Relaxed point defects in GeAsSe (Pnna)

Each is one defect in a periodic cell, named by the atoms that it adds and removes. Nearby atoms may have rearranged, and its site needn't be the most stable one. Unless it was free, the lattice is the bulk crystal's, which may come from another functional.

Ga in place of one Ge atom (As16GaGe15Se16, charge -1), loosely relaxed in r2SCAN+rVV10:
48
Lattice="10.1708 0 0 0 10.188 0 0 0 11.9067" pbc="T T T"
Se 2.173 1.648 1.287
Se 7.261 1.59 1.342
Se 0.399 8.515 1.261
Se 5.474 8.563 1.311
As 4.732 4.201 1.582
As 9.802 4.168 1.578
As 2.975 5.916 1.557
As 8.053 5.892 1.562
Ga 1.278 10.172 2.745
Ge 6.362 10.162 2.811
Ge 9.153 7.622 2.914
Ge 3.591 2.517 2.951
Ge 8.693 2.514 3.019
Ge 4.035 7.627 2.977
Ge 1.288 5.074 3.167
Ge 6.374 5.083 3.183
As 4.674 0.848 4.397
As 9.769 0.817 4.382
As 2.929 9.287 4.371
As 8.029 9.251 4.383
Se 0.354 6.667 4.636
Se 5.451 6.679 4.65
Se 2.231 3.511 4.656
Se 7.287 3.506 4.672
Se 2.887 6.696 7.245
Se 7.961 6.686 7.234
Se 4.712 3.509 7.254
Se 9.794 3.495 7.257
As 2.151 0.911 7.507
As 7.234 0.911 7.51
As 0.404 9.338 7.485
As 5.489 9.337 7.492
Ge 3.789 5.104 8.734
Ge 8.872 5.098 8.725
Ge 1.036 2.569 8.947
Ge 6.122 2.573 8.942
Ge 1.487 7.659 8.919
Ge 6.571 7.652 8.915
Ge 3.813 0.019 9.108
Ge 8.899 0.014 9.104
As 0.364 5.981 10.32
As 5.458 5.98 10.331
As 2.118 4.265 10.367
As 7.209 4.258 10.368
Se 4.691 1.633 10.599
Se 9.786 1.611 10.605
Se 2.897 8.614 10.59
Se 7.996 8.593 10.578

Ga in place of one Ge atom (As16GaGe15Se16, charge +1, atomic moments summing to 1.2 μB), relaxed in r2SCAN+rVV10:
48
Lattice="10.1708 0 0 0 10.188 0 0 0 11.9067" pbc="T T T"
Se 2.156 1.633 1.244
Se 7.246 1.543 1.346
Se 0.438 8.447 1.308
Se 5.494 8.503 1.302
As 9.767 4.148 1.63
As 4.72 4.185 1.587
As 2.946 5.877 1.559
As 8.038 5.899 1.579
Ga 1.153 0.044 2.69
Ge 6.362 10.106 2.814
Ge 3.58 2.495 2.951
Ge 8.63 2.495 3.047
Ge 4.036 7.573 2.957
Ge 9.144 7.584 2.98
Ge 1.279 5.027 3.19
Ge 6.352 5.076 3.194
As 2.897 9.307 4.24
As 4.668 0.814 4.384
As 9.739 0.814 4.414
As 8.018 9.233 4.413
Se 2.187 3.426 4.656
Se 7.224 3.48 4.693
Se 0.415 6.657 4.659
Se 5.413 6.659 4.672
Se 4.74 3.547 7.235
Se 7.982 6.695 7.228
Se 9.81 3.509 7.255
Se 2.921 6.759 7.255
As 2.17 0.928 7.501
As 7.254 0.941 7.5
As 0.418 9.363 7.494
As 5.509 9.36 7.499
Ge 3.821 5.136 8.717
Ge 8.894 5.114 8.723
Ge 1.056 2.582 8.94
Ge 6.14 2.601 8.929
Ge 1.502 7.69 8.93
Ge 6.6 7.673 8.908
Ge 3.824 0.041 9.104
Ge 8.904 0.044 9.099
As 2.141 4.289 10.335
As 0.384 5.998 10.317
As 5.476 6.01 10.319
As 7.225 4.286 10.361
Se 9.804 1.628 10.607
Se 4.713 1.651 10.582
Se 8.017 8.618 10.577
Se 2.9 8.66 10.608

Ga in place of one Ge atom (As16GaGe15Se16, atomic moments summing to 0.6 μB), loosely relaxed in r2SCAN+rVV10:
48
Lattice="10.1708 0 0 0 10.188 0 0 0 11.9067" pbc="T T T"
Se 7.268 1.574 1.327
Se 2.186 1.652 1.259
Se 0.466 8.473 1.307
Se 5.467 8.557 1.303
As 4.734 4.198 1.582
As 9.796 4.169 1.591
As 2.969 5.898 1.581
As 8.058 5.903 1.565
Ga 1.141 0.087 2.691
Ge 6.377 10.146 2.798
Ge 3.588 2.522 2.96
Ge 8.666 2.521 3.022
Ge 4.054 7.603 2.972
Ge 9.143 7.61 2.952
Ge 1.281 5.049 3.19
Ge 6.372 5.095 3.184
As 2.915 9.347 4.245
As 9.738 0.838 4.421
As 4.697 0.85 4.385
As 8.019 9.247 4.404
Se 0.39 6.678 4.649
Se 2.217 3.483 4.671
Se 7.262 3.507 4.675
Se 5.456 6.69 4.667
Se 4.724 3.51 7.247
Se 2.88 6.701 7.234
Se 7.966 6.684 7.237
Se 9.797 3.496 7.253
As 2.151 0.89 7.516
As 7.241 0.912 7.512
As 0.396 9.33 7.49
As 5.494 9.333 7.507
Ge 3.8 5.109 8.715
Ge 8.876 5.095 8.725
Ge 1.044 2.569 8.937
Ge 6.125 2.57 8.941
Ge 1.485 7.657 8.92
Ge 6.582 7.65 8.924
Ge 3.819 0.01 9.118
Ge 8.899 0.016 9.11
As 2.13 4.266 10.347
As 0.371 5.977 10.318
As 5.458 5.979 10.328
As 7.209 4.259 10.362
Se 4.69 1.635 10.597
Se 9.811 1.603 10.608
Se 2.905 8.597 10.59
Se 7.997 8.604 10.592

One interstitial Cl atom (As16ClGe16Se16, charge -1), relaxed in r2SCAN+rVV10:
49
Lattice="10.1708 0 0 0 10.188 0 0 0 11.9067" pbc="T T T"
Cl 4.356 0.479 1.004
Se 7.432 1.507 1.298
Se 0.286 8.534 1.366
Se 1.617 1.827 1.546
Se 5.855 8.02 1.536
As 4.626 4.147 1.557
As 2.89 5.891 1.571
As 9.756 4.178 1.696
As 7.992 5.877 1.696
Ge 6.247 10.142 2.645
Ge 3.46 2.479 2.947
Ge 1.157 10.129 2.878
Ge 4.054 7.504 3.009
Ge 8.709 2.442 3.062
Ge 9.051 7.598 3.07
Ge 6.264 4.982 3.232
Ge 1.26 5.063 3.253
As 4.647 0.833 4.362
As 2.932 9.243 4.351
As 7.886 9.264 4.421
As 9.689 0.746 4.549
Se 7.172 3.339 4.664
Se 0.376 6.708 4.704
Se 2.269 3.567 4.751
Se 5.254 6.455 4.782
Se 4.809 3.732 7.061
Se 9.858 3.664 7.186
Se 8.089 6.888 7.246
Se 2.922 6.855 7.261
As 2.168 0.974 7.449
As 7.292 0.968 7.387
As 5.505 9.434 7.44
As 0.432 9.388 7.518
Ge 3.864 5.2 8.649
Ge 6.215 2.746 8.695
Ge 8.978 5.253 8.697
Ge 1.074 2.669 8.849
Ge 6.602 7.778 8.892
Ge 1.569 7.783 8.995
Ge 8.898 0.128 9.069
Ge 3.857 0.158 9.06
As 7.28 4.347 10.241
As 2.205 4.316 10.279
As 0.463 6.055 10.343
As 5.52 6.056 10.265
Se 4.781 1.9 10.357
Se 9.793 1.768 10.514
Se 2.973 8.796 10.626
Se 7.944 8.777 10.585

One interstitial Cl atom (As16ClGe16Se16, charge +1), loosely relaxed in r2SCAN+rVV10:
49
Lattice="10.1708 0 0 0 10.188 0 0 0 11.9067" pbc="T T T"
Se 2.362 1.273 1.446
Se 7.229 1.557 1.373
Se 0.403 8.504 1.436
Se 5.433 8.548 1.425
As 9.719 4.236 1.613
As 4.684 4.19 1.713
As 7.972 5.948 1.65
As 2.959 5.956 1.692
Ge 6.337 10.166 2.894
Ge 8.659 2.525 3.004
Ge 1.288 10.069 2.977
Ge 3.593 2.469 3.096
Ge 4.036 7.612 3.121
Ge 9.082 7.614 3.062
Ge 1.224 5.078 3.224
Ge 6.334 5.077 3.287
As 9.755 0.876 4.461
As 8.009 9.301 4.48
As 4.702 0.839 4.557
As 2.953 9.241 4.593
Se 2.082 3.415 4.673
Se 7.267 3.456 4.706
Se 0.28 6.621 4.743
Se 5.463 6.683 4.777
Se 9.655 3.55 7.139
Se 2.895 6.735 7.139
Se 7.848 6.729 7.232
Se 4.73 3.454 7.292
As 0.41 9.407 7.397
As 2.209 0.932 7.453
As 7.244 0.894 7.512
As 5.492 9.333 7.512
Ge 4.035 5.272 8.582
Ge 0.894 2.53 8.727
Ge 8.782 5.145 8.669
Ge 1.502 7.764 8.813
Ge 6.169 2.543 8.998
Ge 6.591 7.724 8.995
Ge 8.941 0.037 9.087
Ge 3.844 0.054 9.126
As 1.937 4.527 9.708
As 0.239 6.188 10.217
As 7.217 4.286 10.386
As 5.469 6.025 10.403
Se 2.888 8.61 10.544
Se 9.816 1.685 10.561
Se 8.125 8.598 10.609
Se 4.865 1.499 10.675
Cl 2.302 3.567 11.588

One interstitial Cl atom (As16ClGe16Se16, atomic moments summing to 0.7 μB), loosely relaxed in r2SCAN+rVV10:
49
Lattice="10.1708 0 0 0 10.188 0 0 0 11.9067" pbc="T T T"
Cl 3.909 10.111 0.977
Se 7.303 1.506 1.33
Se 0.341 8.622 1.322
Se 1.849 1.88 1.457
As 2.968 5.914 1.525
Se 5.889 8.205 1.53
As 4.725 4.186 1.569
As 9.798 4.189 1.583
As 8.017 5.978 1.633
Ge 1.228 0.018 2.832
Ge 6.439 10.133 2.878
Ge 8.689 2.515 2.99
Ge 3.568 2.577 3.021
Ge 4.075 7.536 3.015
Ge 9.147 7.656 3.03
Ge 1.292 5.083 3.175
Ge 6.35 5.059 3.223
As 4.671 0.837 4.382
As 2.935 9.267 4.359
As 9.773 0.889 4.473
As 8.072 9.288 4.524
Se 7.257 3.431 4.662
Se 2.245 3.581 4.725
Se 0.426 6.703 4.658
Se 5.332 6.524 4.764
Se 4.755 3.573 7.146
Se 2.868 6.679 7.144
Se 9.77 3.498 7.212
Se 7.986 6.695 7.198
As 2.132 0.908 7.43
As 7.24 0.922 7.447
As 0.369 9.342 7.416
As 5.487 9.354 7.444
Ge 3.792 5.119 8.646
Ge 8.875 5.103 8.695
Ge 6.119 2.612 8.836
Ge 1.456 7.638 8.799
Ge 1.03 2.564 8.876
Ge 6.573 7.665 8.857
Ge 3.787 0.021 9.037
Ge 8.885 0.023 9.055
As 2.124 4.264 10.275
As 7.186 4.277 10.304
As 0.376 5.99 10.264
As 5.44 6.004 10.259
Se 9.79 1.615 10.55
Se 4.684 1.683 10.465
Se 2.831 8.588 10.467
Se 7.975 8.613 10.534

One interstitial Zn atom (As16Ge16Se16Zn, charge +2), loosely relaxed in r2SCAN+rVV10:
49
Lattice="10.1708 0 0 0 10.188 0 0 0 11.9067" pbc="T T T"
Zn 3.793 10.187 0.323
Se 7.231 1.596 1.348
Se 0.436 8.559 1.322
Se 5.403 8.663 1.332
Se 2.231 1.523 1.377
As 2.961 5.914 1.548
As 8.075 5.903 1.508
As 4.713 4.196 1.583
As 9.807 4.185 1.561
Ge 6.385 0.038 2.896
Ge 9.153 7.584 2.95
Ge 1.248 10.113 2.899
Ge 8.664 2.558 2.999
Ge 3.986 7.586 3.037
Ge 3.668 2.566 3.089
Ge 6.404 5.08 3.147
Ge 1.274 5.083 3.169
As 9.732 0.866 4.425
As 8.039 9.231 4.411
As 4.688 0.848 4.502
As 2.927 9.259 4.488
Se 5.544 6.738 4.602
Se 2.134 3.455 4.65
Se 7.284 3.525 4.682
Se 0.366 6.664 4.661
Se 7.97 6.675 7.247
Se 4.704 3.516 7.262
Se 9.788 3.516 7.269
Se 2.886 6.692 7.251
As 2.057 0.919 7.404
As 5.58 9.33 7.402
As 7.29 0.933 7.5
As 0.339 9.317 7.482
Ge 3.788 5.106 8.76
Ge 8.875 5.104 8.751
Ge 3.809 0.019 8.854
Ge 1.03 2.568 8.939
Ge 6.185 2.614 8.888
Ge 1.409 7.617 8.865
Ge 6.576 7.65 8.912
Ge 8.891 0.014 9.136
As 5.462 5.985 10.34
Se 4.509 1.668 10.446
As 2.105 4.266 10.373
As 7.204 4.259 10.389
As 0.361 5.991 10.361
Se 3.091 8.552 10.425
Se 9.827 1.586 10.622
Se 7.945 8.623 10.601

One interstitial Zn atom (As16Ge16Se16Zn), relaxed in r2SCAN+rVV10:
49
Lattice="10.1708 0 0 0 10.188 0 0 0 11.9067" pbc="T T T"
Zn 3.757 10.114 0.343
As 9.688 4.323 1.217
Se 7.088 1.588 1.326
Se 2.178 1.452 1.436
As 7.954 6.032 1.415
Se 0.392 8.629 1.367
Se 5.415 8.641 1.411
As 3.043 5.906 1.49
As 4.721 4.109 1.575
Ge 8.856 2.461 2.825
Ge 6.371 0.062 2.947
Ge 1.182 5.069 2.895
Ge 9.078 7.604 2.923
Ge 3.617 2.528 3.096
Ge 6.448 5.019 3.094
Ge 3.993 7.535 3.07
Ge 1.199 10.081 3.063
Se 1.988 3.486 4.505
Se 0.319 6.561 4.526
As 2.955 9.205 4.538
As 7.992 9.187 4.458
As 4.661 0.857 4.552
Se 7.436 3.492 4.555
Se 5.508 6.593 4.611
As 9.688 0.775 4.653
As 0.396 9.456 7.18
Se 4.723 3.625 7.31
As 2.141 0.996 7.363
As 7.26 1.001 7.449
Se 9.816 3.579 7.401
Se 8.108 6.633 7.365
Se 2.734 6.734 7.38
As 5.598 9.336 7.368
Ge 3.832 0.006 8.844
Ge 3.741 5.179 8.822
Ge 8.971 0.043 8.935
Ge 6.178 2.648 8.903
Ge 6.632 7.692 8.897
Ge 1.11 2.56 8.969
Ge 8.955 5.108 8.996
Ge 1.186 7.747 9.005
As 5.466 6.08 10.349
Se 4.562 1.631 10.449
As 2.193 4.176 10.468
As 7.128 4.278 10.461
Se 3.182 8.556 10.453
Se 8.05 8.698 10.51
Se 9.893 1.494 10.569
As 0.443 5.876 10.652

One interstitial Zn atom (As16Ge16Se16Zn, charge -2), loosely relaxed in r2SCAN+rVV10:
49
Lattice="10.1708 0 0 0 10.188 0 0 0 11.9067" pbc="T T T"
Zn 3.704 10.124 0.337
As 9.675 4.319 1.229
As 4.603 4.362 1.24
As 7.998 6.109 1.327
Se 0.309 8.763 1.342
Se 2.209 1.495 1.435
Se 6.968 1.622 1.402
As 2.899 6.122 1.403
Se 5.399 8.727 1.485
Ge 8.775 2.507 2.823
Ge 6.344 5.091 2.848
Ge 1.201 5.092 2.863
Ge 9.057 7.67 2.896
Ge 6.269 0.128 3.12
Ge 3.848 2.608 3.053
Ge 3.931 7.593 3.051
Ge 1.198 10.166 3.052
Se 2.034 3.524 4.426
Se 7.3 3.609 4.435
Se 5.45 6.549 4.512
Se 0.28 6.58 4.473
As 8.019 9.239 4.478
As 2.86 9.168 4.57
As 9.677 0.868 4.654
As 4.545 0.756 4.82
As 5.67 9.342 7.202
As 0.389 9.384 7.167
As 2.133 0.918 7.35
As 7.315 0.974 7.412
Se 9.856 3.589 7.382
Se 4.802 3.667 7.377
Se 8.056 6.608 7.445
Se 2.874 6.68 7.507
Ge 3.894 10.095 8.755
Ge 1.12 2.51 8.929
Ge 6.234 2.568 8.906
Ge 8.959 10.139 8.936
Ge 3.851 5.121 9.012
Ge 8.952 5.077 8.999
Ge 6.482 7.644 9.023
Ge 1.274 7.738 9.06
Se 4.586 1.556 10.385
Se 9.915 1.441 10.531
As 2.172 4.085 10.483
As 7.262 4.082 10.513
Se 3.324 8.477 10.491
As 0.473 5.847 10.625
Se 8.119 8.626 10.559
As 5.563 5.855 10.67

One interstitial Zn atom (As16Ge16Se16Zn, charge +1, atomic moments summing to 0.6 μB), loosely relaxed in r2SCAN+rVV10:
49
Lattice="10.1708 0 0 0 10.188 0 0 0 11.9067" pbc="T T T"
Zn 3.781 10.152 0.316
Se 7.148 1.597 1.349
Se 0.434 8.578 1.335
Se 2.228 1.492 1.382
As 9.755 4.243 1.409
Se 5.399 8.657 1.364
As 2.99 5.918 1.52
As 8.023 5.959 1.457
As 4.709 4.167 1.578
Ge 6.375 0.036 2.931
Ge 8.706 2.551 2.924
Ge 9.119 7.604 2.935
Ge 1.236 10.108 2.945
Ge 1.226 5.083 3.049
Ge 3.646 2.549 3.091
Ge 6.412 5.068 3.12
Ge 3.987 7.567 3.055
As 8.041 9.236 4.44
As 4.665 0.843 4.531
As 9.716 0.863 4.467
As 2.921 9.232 4.512
Se 2.047 3.459 4.574
Se 7.35 3.548 4.644
Se 0.332 6.616 4.608
Se 5.533 6.686 4.613
Se 9.795 3.526 7.331
Se 4.728 3.571 7.267
Se 8.031 6.649 7.305
Se 2.809 6.691 7.293
As 2.079 0.932 7.374
As 5.61 9.342 7.393
As 0.343 9.356 7.369
As 7.308 0.967 7.485
Ge 3.823 0.02 8.838
Ge 3.775 5.133 8.78
Ge 6.189 2.633 8.893
Ge 8.915 5.096 8.861
Ge 1.332 7.667 8.934
Ge 6.602 7.665 8.918
Ge 1.066 2.543 8.956
Ge 8.925 0.01 9.078
As 5.459 6.021 10.35
Se 4.528 1.661 10.441
As 2.15 4.213 10.411
As 7.171 4.273 10.429
Se 3.158 8.559 10.439
As 0.403 5.921 10.483
Se 9.861 1.535 10.62
Se 7.987 8.641 10.592

One interstitial Zn atom (As16Ge16Se16Zn, charge -1, atomic moments summing to 0.6 μB), loosely relaxed in r2SCAN+rVV10:
49
Lattice="10.1708 0 0 0 10.188 0 0 0 11.9067" pbc="T T T"
Zn 3.718 10.118 0.342
As 9.684 4.321 1.218
Se 2.173 1.465 1.436
Se 7.028 1.608 1.355
As 4.655 4.26 1.409
As 2.961 6.027 1.447
As 7.973 6.064 1.371
Se 0.356 8.67 1.365
Se 5.401 8.689 1.445
Ge 8.822 2.48 2.817
Ge 1.186 5.086 2.882
Ge 9.062 7.623 2.917
Ge 6.326 0.098 3.029
Ge 3.733 2.561 3.047
Ge 6.396 5.049 2.975
Ge 3.967 7.563 3.065
Ge 1.192 10.111 3.067
Se 2.033 3.507 4.449
Se 7.367 3.539 4.494
Se 0.286 6.558 4.516
As 8.002 9.205 4.469
Se 5.489 6.572 4.566
As 2.919 9.189 4.558
As 4.607 0.808 4.681
As 9.678 0.811 4.661
As 0.397 9.432 7.173
As 2.144 0.969 7.348
Se 4.768 3.644 7.339
As 5.641 9.34 7.306
As 7.287 0.994 7.424
Se 9.843 3.584 7.386
Se 8.069 6.613 7.419
Se 2.81 6.708 7.438
Ge 3.856 10.151 8.8
Ge 8.964 0.004 8.931
Ge 1.117 2.537 8.949
Ge 6.205 2.605 8.908
Ge 3.804 5.153 8.911
Ge 8.96 5.083 9
Ge 1.227 7.74 9.023
Ge 6.566 7.668 8.976
Se 4.566 1.597 10.42
Se 9.902 1.472 10.549
As 2.184 4.14 10.471
As 7.197 4.181 10.49
As 5.519 5.97 10.509
Se 3.239 8.522 10.467
Se 8.089 8.667 10.536
As 0.458 5.867 10.641

One interstitial Na atom (As16Ge16NaSe16, atomic moments summing to 0.5 μB), relaxed in r2SCAN+rVV10:
49
Lattice="10.1708 0 0 0 10.188 0 0 0 11.9067" pbc="T T T"
Na 4.055 0.187 0.573
Se 0.349 8.652 1.349
Se 7.187 1.47 1.351
Se 1.971 1.714 1.518
As 9.751 4.237 1.48
As 8.014 5.943 1.54
Se 5.634 8.357 1.509
As 4.694 4.149 1.627
As 2.975 5.894 1.561
Ge 8.726 2.471 2.948
Ge 9.103 7.623 2.976
Ge 6.396 10.12 2.955
Ge 1.188 10.162 2.964
Ge 3.552 2.57 3.132
Ge 1.226 5.061 3.12
Ge 4.027 7.507 3.089
Ge 6.384 5.047 3.191
As 4.638 0.81 4.483
As 2.908 9.216 4.462
As 8.028 9.209 4.533
As 9.708 0.819 4.588
Se 7.328 3.457 4.641
Se 0.356 6.663 4.622
Se 2.13 3.575 4.738
Se 5.422 6.552 4.747
Se 4.824 3.685 7.156
Se 2.808 6.703 7.239
Se 9.809 3.595 7.326
Se 8.106 6.739 7.314
As 2.117 0.969 7.377
As 7.337 1.005 7.447
As 0.406 9.379 7.4
As 5.61 9.411 7.383
Ge 3.818 5.167 8.706
Ge 6.225 2.715 8.807
Ge 3.847 0.081 8.874
Ge 1.092 2.594 8.928
Ge 8.967 5.176 8.874
Ge 1.434 7.698 8.944
Ge 6.617 7.729 8.892
Ge 8.947 0.063 9.064
Se 4.603 1.82 10.324
As 5.466 6.076 10.308
As 2.213 4.245 10.367
As 7.191 4.333 10.387
Se 3.129 8.626 10.428
As 0.477 5.975 10.489
Se 9.87 1.606 10.594
Se 7.984 8.709 10.579

One interstitial S atom (As16Ge16SSe16, charge -2), loosely relaxed in r2SCAN+rVV10:
49
Lattice="10.1708 0 0 0 10.188 0 0 0 11.9067" pbc="T T T"
Se 2.984 1.137 1.136
As 9.601 4.396 1.325
Se 7.129 1.53 1.383
Se 5.397 8.606 1.394
As 2.968 5.948 1.52
As 4.756 4.26 1.56
As 7.93 6.173 1.556
Se 0.365 8.62 1.582
S 0.851 1.802 1.692
Ge 3.806 2.483 2.934
Ge 8.795 2.489 2.907
Ge 6.37 10.126 2.935
Ge 1.183 5.017 2.961
Ge 3.914 7.676 3.02
Ge 9.112 7.582 3.136
Ge 0.983 0.104 3.198
Ge 6.368 5.179 3.161
Se 2.178 3.403 4.428
As 2.935 9.407 4.505
As 4.773 0.927 4.557
Se 7.345 3.588 4.582
As 7.882 9.115 4.589
Se 0.375 6.472 4.671
Se 5.303 6.664 4.675
As 9.501 0.72 4.89
Se 4.722 3.685 7.22
Se 9.896 3.645 7.3
Se 8.041 6.691 7.311
As 0.438 9.429 7.264
As 7.138 0.885 7.379
Se 2.846 6.773 7.41
As 2.181 0.974 7.491
As 5.43 9.274 7.516
Ge 6.15 2.625 8.794
Ge 3.773 5.155 8.826
Ge 8.9 0.057 8.891
Ge 8.972 5.155 8.874
Ge 6.605 7.663 8.946
Ge 1.07 2.597 8.957
Ge 3.796 0.031 9.118
Ge 1.337 7.772 9.061
As 7.212 4.233 10.337
As 5.508 6.002 10.379
Se 9.73 1.598 10.49
Se 4.747 1.73 10.472
As 2.167 4.199 10.469
Se 8.07 8.689 10.506
As 0.426 5.935 10.566
Se 2.933 8.699 10.683

One interstitial S atom (As16Ge16SSe16), loosely relaxed in r2SCAN+rVV10:
49
Lattice="10.1708 0 0 0 10.188 0 0 0 11.9067" pbc="T T T"
S 1.9 6.382 0.468
Se 0.045 8.989 1.222
Se 5.507 8.604 1.302
Se 2.204 1.704 1.406
Se 7.242 1.677 1.366
As 8.121 5.937 1.544
As 9.905 4.236 1.602
As 4.853 4.085 1.681
As 3.119 5.791 2.064
Ge 6.368 0.039 2.827
Ge 1.213 0.082 2.804
Ge 9.114 7.733 2.902
Ge 8.721 2.58 3.021
Ge 3.609 2.537 3.14
Ge 4.183 7.735 3.055
Ge 6.479 5.122 3.213
Ge 1.223 5.003 3.406
As 2.894 9.302 4.393
As 8.006 9.325 4.433
As 4.688 0.824 4.482
As 9.755 0.901 4.481
Se 0.415 6.855 4.599
Se 7.345 3.544 4.713
Se 5.549 6.717 4.71
Se 2.178 3.415 4.861
Se 9.679 3.321 7.144
Se 7.843 6.575 7.129
Se 4.715 3.399 7.237
Se 2.894 6.601 7.191
As 2.112 0.826 7.398
As 0.382 9.229 7.413
As 5.445 9.26 7.44
As 7.202 0.81 7.475
Ge 8.804 4.991 8.572
Ge 3.755 4.989 8.692
Ge 0.987 2.469 8.818
Ge 1.484 7.573 8.847
Ge 6.507 7.554 8.848
Ge 6.111 2.467 8.933
Ge 8.889 10.093 9.033
Ge 3.761 10.154 9.014
As 0.285 5.869 10.152
As 2.032 4.143 10.253
As 7.193 4.194 10.291
As 5.411 5.889 10.288
Se 9.784 1.51 10.521
Se 2.909 8.543 10.502
Se 7.985 8.463 10.484
Se 4.654 1.534 10.555

One interstitial S atom (As16Ge16SSe16, charge +2), loosely relaxed in r2SCAN+rVV10:
49
Lattice="10.1708 0 0 0 10.188 0 0 0 11.9067" pbc="T T T"
S 1.521 3.513 0.299
Se 2.84 0.932 1.331
Se 7.252 1.504 1.27
As 9.871 4.424 1.366
Se 0.474 8.482 1.416
As 4.743 4.161 1.581
As 3.067 5.98 1.588
As 7.536 6.615 1.63
Se 5.744 8.397 1.605
Ge 8.887 2.523 2.657
Ge 1.48 10.033 2.893
Ge 6.533 0.067 3.023
Ge 3.718 2.427 2.986
Ge 1.309 5.136 3.1
Ge 9.136 7.764 3.107
Ge 6.31 5.138 3.195
Ge 4.05 7.527 3.225
As 10.016 1.069 4.306
Se 7.64 3.622 4.4
Se 2.087 3.358 4.462
As 4.788 0.887 4.582
As 3.042 9.248 4.634
As 8.259 9.499 4.559
Se 0.267 6.542 4.689
Se 5.31 6.447 4.873
Se 9.718 3.519 7.219
Se 7.781 6.638 7.156
Se 2.751 6.536 7.302
Se 4.605 3.49 7.365
As 0.414 9.391 7.392
As 7.163 0.916 7.475
As 2.153 0.976 7.49
As 5.422 9.334 7.507
Ge 8.745 5.131 8.657
Ge 3.86 5.151 8.84
Ge 0.874 2.517 8.9
Ge 1.426 7.75 8.875
Ge 6.52 7.653 8.899
Ge 8.869 0.006 8.999
Ge 6.103 2.549 8.982
Ge 3.779 0.054 9.121
As 1.743 4.452 10.157
As 0.071 6.26 10.269
As 7.189 4.26 10.367
As 5.47 6.028 10.438
Se 8.094 8.516 10.482
Se 9.735 1.519 10.595
Se 4.686 1.62 10.641
Se 2.874 8.597 10.558

One interstitial S atom (As16Ge16SSe16, charge +4), loosely relaxed in r2SCAN+rVV10:
49
Lattice="10.1708 0 0 0 10.188 0 0 0 11.9067" pbc="T T T"
S 1.677 5.564 0.148
Se 5.604 8.538 1.15
Se 0.257 8.608 1.273
Se 2.054 1.626 1.421
Se 7.159 1.665 1.481
As 5.042 3.705 1.569
As 8.178 5.797 1.555
As 9.884 4.004 1.781
As 3.223 5.485 1.773
Ge 4.1 7.621 2.724
Ge 1.195 10.109 2.807
Ge 6.356 10.056 2.825
Ge 9.165 7.531 2.978
Ge 3.641 2.332 3.082
Ge 6.474 4.973 3.146
Ge 8.643 2.43 3.223
Ge 1.344 4.934 3.373
As 2.882 9.077 4.294
As 7.979 9.132 4.432
As 4.646 0.607 4.458
As 9.733 0.688 4.523
Se 5.293 6.531 4.48
Se 0.477 6.679 4.675
Se 2.39 3.428 4.81
Se 7.291 3.533 4.826
Se 7.668 6.634 7.072
Se 2.994 6.839 7.098
Se 9.904 3.531 7.311
Se 4.669 3.542 7.355
As 0.412 9.604 7.367
As 2.222 1.085 7.547
As 5.469 9.429 7.512
As 7.183 1.03 7.586
Ge 8.598 5.072 8.535
Ge 3.971 5.36 8.637
Ge 1.517 7.873 8.66
Ge 6.551 7.728 8.895
Ge 8.901 0.127 9.086
Ge 0.982 2.53 9.094
Ge 6.035 2.603 9.097
Ge 3.803 0.058 9.157
As 0.063 6.338 9.868
As 1.898 4.7 9.971
As 7.179 4.328 10.414
As 5.461 6.104 10.406
Se 8.17 8.528 10.465
Se 2.793 8.604 10.525
Se 4.601 1.633 10.72
Se 9.726 1.645 10.737

One interstitial S atom (As16Ge16SSe16, charge -1, atomic moments summing to 0.6 μB), loosely relaxed in r2SCAN+rVV10:
49
Lattice="10.1708 0 0 0 10.188 0 0 0 11.9067" pbc="T T T"
S 2.005 6.613 0.511
Se 10.121 9.024 1.226
Se 7.069 1.673 1.346
Se 5.415 8.572 1.33
Se 2.161 1.622 1.419
As 9.832 4.284 1.458
As 8.042 5.963 1.483
As 4.853 3.979 1.669
As 3.116 5.727 2.054
Ge 6.307 0.009 2.844
Ge 1.159 0.024 2.868
Ge 8.781 2.474 2.901
Ge 9.038 7.716 2.88
Ge 3.559 2.48 3.14
Ge 4.15 7.65 3.104
Ge 6.486 5.055 3.185
Ge 1.142 4.963 3.294
As 2.855 9.226 4.436
As 7.955 9.28 4.45
As 4.624 0.78 4.506
Se 0.366 6.808 4.537
As 9.711 0.804 4.589
Se 7.459 3.52 4.646
Se 5.562 6.632 4.716
Se 2.103 3.41 4.815
Se 7.886 6.559 7.133
Se 9.734 3.368 7.202
Se 4.732 3.466 7.242
Se 2.863 6.615 7.242
As 0.446 9.291 7.347
As 2.146 0.898 7.388
As 7.228 0.857 7.444
As 5.485 9.286 7.412
Ge 8.888 5.049 8.642
Ge 3.758 5.025 8.733
Ge 6.544 7.576 8.822
Ge 1.034 2.503 8.873
Ge 6.147 2.514 8.914
Ge 1.472 7.638 8.924
Ge 3.804 0.007 8.986
Ge 8.931 10.126 8.969
As 2.09 4.148 10.337
As 7.217 4.221 10.297
As 0.341 5.875 10.296
As 5.449 5.927 10.292
Se 8.03 8.495 10.441
Se 9.795 1.511 10.524
Se 4.724 1.552 10.544
Se 3.012 8.594 10.514
